Relaxed point defects in NaSr3Mn4O12 (P-3m1)

Each is one defect in a periodic cell, named by the atoms that it adds and removes. Nearby atoms may have rearranged, and its site needn't be the most stable one. Unless it was free, the lattice is the bulk crystal's, which may come from another functional.

One O vacancy (Mn12Na3O35Sr9, net moment 1 μB), relaxed in r2SCAN:
59
Lattice="8.1133 4.6842 0 -8.1133 4.6842 0 27.0442 0 9.0417" pbc="T T T"
O -5.156 4.635 0.021
O 0.236 4.597 0.03
O 1.354 7.053 0.014
Na -2.662 4.505 0.172
O 5.733 4.508 0.163
Na 2.708 4.714 0.425
Na 8.171 4.696 0.387
Mn 2.693 1.53 0.96
Mn 0.092 6.161 1.015
Mn 5.47 6.2 0.995
Sr 8.102 7.794 2.14
O 6.927 0.778 2.236
O 2.618 2.994 2.2
O 8.056 2.957 2.183
Sr 10.82 3.127 2.182
O 9.647 5.481 2.221
O 5.353 7.659 2.197
Sr 5.418 3.175 2.304
O 4.237 5.458 2.263
O 1.274 5.569 2.328
O 12.101 5.651 2.272
O 6.715 5.616 2.383
Mn 8.073 1.616 3.5
Mn 5.372 6.278 3.496
Mn 10.823 6.289 3.463
Sr 13.467 4.751 4.262
O 12.053 2.357 4.383
Sr 18.926 4.759 4.422
O 14.785 7.076 4.406
O 17.496 2.38 4.52
O 9.36 2.489 4.509
O 10.851 4.773 4.528
O 12.079 7.158 4.499
O 14.714 2.552 4.6
Sr 8.079 4.699 4.589
O 16.154 4.774 4.621
O 21.623 4.769 4.59
Mn 16.2 3.12 5.44
Mn 21.609 3.136 5.539
Mn 18.932 7.84 5.504
O 21.649 1.661 6.696
O 22.888 3.786 6.738
O 18.876 6.379 6.667
O 24.127 6.507 6.723
O 20.241 8.425 6.717
Sr 19.108 1.437 6.83
O 20.418 3.799 6.822
O 25.886 3.905 6.794
Sr 21.537 6.119 6.833
Sr 16.285 6.42 6.825
O 17.026 3.964 6.851
Mn 21.685 3.058 8.042
Mn 27.099 3.074 8.013
Mn 24.465 7.701 8.196
O 31.014 2.642 8.857
O 25.637 6.709 8.889
O 28.367 2.115 8.971
O 25.693 2.374 9.029
O 31.115 6.788 8.979
